Relaxed structures from a DFT study of CH3C(CH3)N adsorbed on Si-terminated CoSi2(111)

They can include metastable forms and reference structures, such as a clean host or a free molecule. Learned potentials proposed many of the starting structures, and made any amorphous part.

A slab (C3Co36H6NSi72), relaxed in rev-vdW-DF2 with the first 54 atoms held:
118
Lattice="11.3475 0 0 -5.6737 9.8272 0 0 0 27.5" pbc="T T F"
Si 0 2.184 6
Si 3.783 2.184 6
Si 7.565 2.184 6
Si -1.891 5.46 6
Si 1.891 5.46 6
Si 5.674 5.46 6
Si -3.782 8.735 6
Si 0 8.735 6
Si 3.783 8.735 6
Co 1.891 1.092 6.772
Co 5.674 1.092 6.772
Co 9.456 1.092 6.772
Co 0 4.368 6.772
Co 3.783 4.368 6.772
Co 7.565 4.368 6.772
Co -1.891 7.643 6.772
Co 1.891 7.643 6.772
Co 5.674 7.643 6.772
Si 0 0 7.544
Si 3.783 0 7.544
Si 7.565 0 7.544
Si -1.891 3.276 7.544
Si 1.891 3.276 7.544
Si 5.674 3.276 7.544
Si -3.783 6.552 7.544
Si 0 6.552 7.544
Si 3.783 6.552 7.544
Si 1.891 1.092 9.088
Si 5.674 1.092 9.088
Si 9.456 1.092 9.088
Si 0 4.368 9.088
Si 3.783 4.368 9.088
Si 7.565 4.368 9.088
Si -1.891 7.643 9.088
Si 1.891 7.643 9.088
Si 5.674 7.643 9.088
Co 0 0 9.861
Co 3.783 0 9.861
Co 7.565 0 9.861
Co -1.891 3.276 9.861
Co 1.891 3.276 9.861
Co 5.674 3.276 9.861
Co -3.783 6.552 9.861
Co 0 6.552 9.861
Co 3.783 6.552 9.861
Si 0 2.184 10.633
Si 3.783 2.184 10.633
Si 7.565 2.184 10.633
Si -1.891 5.46 10.633
Si 1.891 5.46 10.633
Si 5.674 5.46 10.633
Si -3.782 8.735 10.633
Si 0 8.735 10.633
Si 3.783 8.735 10.633
Si -1.852 3.254 12.193
Si 1.922 3.252 12.194
Si 5.691 3.253 12.195
Si -3.753 6.549 12.195
Si 0.027 6.531 12.187
Si 3.814 6.534 12.189
Si -5.637 9.813 12.194
Si -1.864 9.812 12.183
Si 1.923 9.815 12.187
Co 7.596 2.173 12.931
Co -1.866 5.44 12.931
Co 1.919 5.442 12.93
Co 5.701 5.445 12.937
Co 0.029 8.719 12.924
Co 3.812 8.721 12.93
Co 0.037 2.163 12.951
Co 3.794 2.157 12.963
Co -3.753 8.739 12.963
Si 5.697 1.076 13.697
Si 9.48 1.079 13.712
Si 0.024 4.355 13.712
Si 3.805 4.352 13.713
Si 7.586 4.356 13.711
Si -1.865 7.632 13.698
Si 1.921 7.627 13.695
Si 5.699 7.633 13.713
Si 1.907 1.084 13.791
Si 7.581 2.172 15.242
Si -1.872 5.454 15.242
Si 1.911 5.455 15.237
Si 0.071 8.695 15.216
Si 3.798 8.722 15.238
Si 3.794 2.149 15.274
Si 0.034 2.166 15.269
Si 5.693 5.45 15.256
Si -3.745 8.745 15.275
Co 5.693 1.065 15.993
Co 9.469 1.093 16.017
Co 3.805 4.346 16.017
Co 0.005 4.358 16.017
Co 7.585 4.357 16.018
Co -1.857 7.642 15.995
Co 1.93 7.622 16.006
Co 5.705 7.637 16.018
Co 1.876 1.102 16.203
Si -1.893 3.278 16.698
Si 5.698 3.258 16.675
Si 1.894 3.361 16.68
Si -3.755 6.541 16.675
Si 0.02 6.546 16.686
Si 3.808 6.538 16.701
Si -1.766 9.756 16.735
Si 1.907 9.815 16.686
Si 5.603 9.784 16.681
N 2.733 0.609 17.874
H 0.716 1.768 18.997
C 2.588 0.704 19.148
H -1.258 9.447 19.547
C 1.409 1.394 19.761
C 3.609 0.129 20.088
H 0.872 0.704 20.432
H 1.749 2.24 20.382
H 4.043 0.93 20.709
H -2.544 9.242 20.777
